Relaxed surfaces of LiTi3O4 (Amm2)

Miller indices refer to the conventional cell with roughly a = 3.0 Å, b = 5.9 Å, c = 8.4 Å. A slab's termination, or an adsorbate's site, needn't be the most stable one. Unless it was free, the lattice is the bulk crystal's, which may come from another functional.

A (001) slab with OH added as an adsorbate (1 H, 9 Li, 37 O and 27 Ti atoms, net moment 0.1 μB), relaxed in r2SCAN with the first 36 atoms held:
74
Lattice="2.9562 5.9294 0 -5.9124 5.9294 0 0 0 25.4775" pbc="T T F"
Li -2.956 2.964 6.027
Li 0 2.964 6.027
Li -2.956 8.893 6.027
O -4.434 4.503 6.114
O -1.478 4.503 6.114
O 1.478 4.503 6.114
O -4.434 7.348 6.114
O -1.478 7.348 6.114
O 1.478 7.348 6.114
Ti -2.956 5.925 6.382
Ti 0 5.925 6.382
Ti -2.956 11.855 6.382
Ti -4.434 4.537 8.155
Ti -1.478 4.537 8.155
Ti 1.478 4.537 8.155
Ti -4.434 7.321 8.155
Ti -1.478 7.321 8.155
Ti 1.478 7.321 8.155
O 0 2.963 8.271
O -2.956 8.893 8.271
O 0 8.893 8.271
O 0 0 8.48
O -2.956 5.929 8.48
O 0 5.929 8.48
O -1.478 1.507 10.298
O -1.478 4.422 10.298
O 1.478 4.422 10.298
O -4.434 7.437 10.298
O -1.478 7.437 10.298
O -1.478 10.351 10.298
Li 0 0 10.403
Li -2.956 5.929 10.403
Li 0 5.929 10.403
Ti -2.956 2.965 10.545
Ti 0 2.965 10.545
Ti -2.956 8.894 10.545
Ti -1.485 1.58 12.376
Ti -1.474 4.35 12.376
Ti 1.478 4.355 12.365
Ti -4.43 7.504 12.363
Ti -1.478 7.504 12.365
Ti -1.483 10.284 12.363
O -0.003 0.005 12.459
O -2.953 5.925 12.459
O 0 5.929 12.472
O -2.96 2.971 12.678
O 0.003 2.959 12.675
O -2.956 8.894 12.677
O -4.448 4.492 14.479
O -1.47 4.48 14.545
O 1.485 4.502 14.488
O -4.419 7.365 14.478
O -1.484 7.359 14.491
Li -0.009 2.97 14.564
O 1.465 7.38 14.55
Li -2.962 8.896 14.581
Li 0.003 8.889 14.577
Ti -0.006 0.005 14.769
Ti -2.947 5.924 14.771
Ti 0.001 5.929 14.796
O 0.156 2.974 16.428
Ti -4.493 4.538 16.47
Ti 1.49 4.569 16.487
Ti -4.386 7.325 16.474
Ti -1.509 7.29 16.484
O -0.164 8.887 16.46
Ti -1.455 4.383 16.647
O -2.958 8.896 16.633
Ti -1.472 1.564 16.656
O 0.004 0.088 16.983
O -2.965 5.835 16.989
O 0 5.943 16.994
O -1.384 2.973 18.306
H -2.183 2.985 18.843

A (001) slab with OH added as an adsorbate (1 H, 9 Li, 37 O and 27 Ti atoms, net moment 0.6 μB), relaxed in r2SCAN with the first 36 atoms held:
74
Lattice="2.9562 5.9294 0 -5.9124 5.9294 0 0 0 25.4775" pbc="T T F"
O -2.956 5.928 5.967
O 0 5.928 5.967
O 2.956 5.928 5.967
O 0 2.963 6.35
O -2.956 8.893 6.35
O 0 8.893 6.35
Ti -4.434 4.543 6.472
Ti -1.478 4.543 6.472
Ti 1.478 4.543 6.472
Ti -4.434 7.313 6.471
Ti -1.478 7.313 6.471
Ti 1.478 7.313 6.471
Ti 0 -0.001 8.205
Ti -2.956 5.929 8.205
Ti 0 5.929 8.205
Li 0 2.962 8.386
Li -2.956 8.892 8.386
Li 0 8.892 8.386
O -4.434 4.474 8.468
O -1.478 4.474 8.468
O 1.478 4.474 8.468
O -4.434 7.384 8.467
O -1.478 7.384 8.467
O 1.478 7.384 8.467
O -2.956 2.965 10.298
O 0 2.965 10.298
O -2.956 8.894 10.298
O 0 0 10.525
O -2.956 5.929 10.525
O 0 5.929 10.525
Ti -1.478 1.581 10.606
Ti -1.478 4.349 10.606
Ti 1.478 4.349 10.606
Ti -4.434 7.51 10.606
Ti -1.478 7.51 10.606
Ti -1.478 10.278 10.606
Ti -2.943 2.957 12.43
Ti -0.011 2.973 12.427
Ti -2.954 8.894 12.432
Li -5.899 5.925 12.556
Li -2.967 5.934 12.557
Li 0 5.929 12.62
O -1.473 4.45 12.689
O 1.461 4.44 12.675
O -1.459 7.417 12.675
O 1.475 7.409 12.687
O -4.447 7.45 12.666
O -1.462 10.339 12.666
O -5.831 5.848 14.474
O -3.033 6.013 14.475
O -0.004 2.996 14.685
O -2.953 8.894 14.69
O 0.009 8.863 14.687
Ti -1.365 1.382 14.796
Ti -4.323 4.493 14.801
Ti -1.589 4.548 14.798
Ti 1.535 4.558 14.788
O 0.002 5.928 14.767
Ti -1.527 7.303 14.788
Ti -4.542 7.366 14.801
Ti -2.885 5.888 16.568
Ti 2.891 5.972 16.568
O -4.439 4.505 16.787
O -1.432 4.494 16.82
O 1.449 4.515 16.779
O -1.445 7.346 16.778
O -4.424 7.357 16.784
O 1.437 7.365 16.811
Li -0.001 3.012 16.886
Li 0.001 8.841 16.902
Li -2.952 8.895 16.912
Ti 0.001 5.929 17.266
O 0.005 5.951 19.094
H -0.299 5.321 19.748

A (001) slab with OH added as an adsorbate (1 H, 9 Li, 37 O and 27 Ti atoms), relaxed in r2SCAN with the first 36 atoms held:
74
Lattice="2.9562 5.9294 0 -5.9124 5.9294 0 0 0 25.4775" pbc="T T F"
Li -2.956 2.964 6.027
Li 0 2.964 6.027
Li -2.956 8.893 6.027
O -4.434 4.503 6.114
O -1.478 4.503 6.114
O 1.478 4.503 6.114
O -4.434 7.348 6.114
O -1.478 7.348 6.114
O 1.478 7.348 6.114
Ti -2.956 5.925 6.382
Ti 0 5.925 6.382
Ti -2.956 11.855 6.382
Ti -4.434 4.537 8.155
Ti -1.478 4.537 8.155
Ti 1.478 4.537 8.155
Ti -4.434 7.321 8.155
Ti -1.478 7.321 8.155
Ti 1.478 7.321 8.155
O 0 2.963 8.271
O -2.956 8.893 8.271
O 0 8.893 8.271
O 0 0 8.48
O -2.956 5.929 8.48
O 0 5.929 8.48
O -1.478 1.507 10.298
O -1.478 4.422 10.298
O 1.478 4.422 10.298
O -4.434 7.437 10.298
O -1.478 7.437 10.298
O -1.478 10.351 10.298
Li 0 0 10.403
Li -2.956 5.929 10.403
Li 0 5.929 10.403
Ti -2.956 2.965 10.545
Ti 0 2.965 10.545
Ti -2.956 8.894 10.545
Ti -1.478 1.582 12.363
Ti -1.477 4.353 12.366
Ti 1.479 4.354 12.367
Ti -4.437 7.506 12.38
Ti -1.48 7.51 12.363
Ti -1.483 10.282 12.366
O 0.001 0.003 12.469
O -2.959 5.934 12.463
O 0.001 5.933 12.461
O -2.958 2.967 12.677
O 0.001 2.965 12.678
O -2.96 8.892 12.68
O -4.433 4.488 14.497
O -1.478 4.486 14.475
O 1.476 4.486 14.491
O -1.477 7.382 14.496
O 1.478 7.376 14.498
Li 0.027 2.938 14.589
O -4.44 7.371 14.555
Li -2.998 8.865 14.593
Li -0.024 8.894 14.585
Ti -2.952 5.927 14.768
Ti 0.001 5.936 14.758
Ti -2.953 11.854 14.784
O -0.058 2.989 16.523
Ti -4.451 4.547 16.501
Ti -1.511 4.533 16.469
Ti 1.484 4.515 16.508
Ti -1.508 7.327 16.505
Ti 1.465 7.333 16.495
O -2.925 8.925 16.545
O -2.962 2.97 16.613
Ti -4.444 7.387 16.744
O -2.96 5.917 16.968
O -0.019 5.909 16.972
O 2.931 5.933 16.992
O -4.366 7.846 18.601
H -4.896 7.384 19.255

A (001) slab (9 Li, 36 O and 27 Ti atoms, net moment 0.4 μB), relaxed in r2SCAN with the first 36 atoms held:
72
Lattice="2.9562 5.9294 0 -5.9124 5.9294 0 0 0 25.4775" pbc="T T F"
O -2.956 5.928 5.967
O 0 5.928 5.967
O 2.956 5.928 5.967
O 0 2.963 6.35
O -2.956 8.893 6.35
O 0 8.893 6.35
Ti -4.434 4.543 6.472
Ti -1.478 4.543 6.472
Ti 1.478 4.543 6.472
Ti -4.434 7.313 6.471
Ti -1.478 7.313 6.471
Ti 1.478 7.313 6.471
Ti 0 -0.001 8.205
Ti -2.956 5.929 8.205
Ti 0 5.929 8.205
Li 0 2.962 8.386
Li -2.956 8.892 8.386
Li 0 8.892 8.386
O -4.434 4.474 8.468
O -1.478 4.474 8.468
O 1.478 4.474 8.468
O -4.434 7.384 8.467
O -1.478 7.384 8.467
O 1.478 7.384 8.467
O -2.956 2.965 10.298
O 0 2.965 10.298
O -2.956 8.894 10.298
O 0 0 10.525
O -2.956 5.929 10.525
O 0 5.929 10.525
Ti -1.478 1.581 10.606
Ti -1.478 4.349 10.606
Ti 1.478 4.349 10.606
Ti -4.434 7.51 10.606
Ti -1.478 7.51 10.606
Ti -1.478 10.278 10.606
Ti -2.954 2.965 12.43
Ti -0.002 2.965 12.428
Ti -2.96 8.896 12.432
Li -2.958 5.931 12.574
Li 0 5.931 12.574
Li -2.955 11.852 12.579
O -1.475 1.511 12.674
O -1.477 4.419 12.676
O 1.473 4.419 12.675
O -4.437 7.442 12.676
O -1.48 7.443 12.673
O -1.476 10.345 12.675
O -2.958 5.938 14.493
O 0 5.952 14.498
O -2.955 11.833 14.495
O -0.005 2.964 14.699
O -2.96 8.892 14.703
O -0.001 8.887 14.702
Ti -4.421 4.531 14.819
Ti -1.477 4.54 14.825
Ti 1.461 4.532 14.82
Ti -4.447 7.321 14.824
Ti -1.488 7.327 14.815
Ti 1.497 7.322 14.821
Ti -2.967 5.916 16.592
Ti -0.013 5.904 16.596
Ti 2.943 5.933 16.592
O -1.484 7.348 16.846
O -4.443 4.504 16.859
O -1.489 4.498 16.876
O 1.472 4.499 16.866
O -4.443 7.348 16.863
O 1.469 7.35 16.858
Li -2.961 8.891 16.946
Li 0.008 8.881 16.95
Li -0.004 2.951 16.959
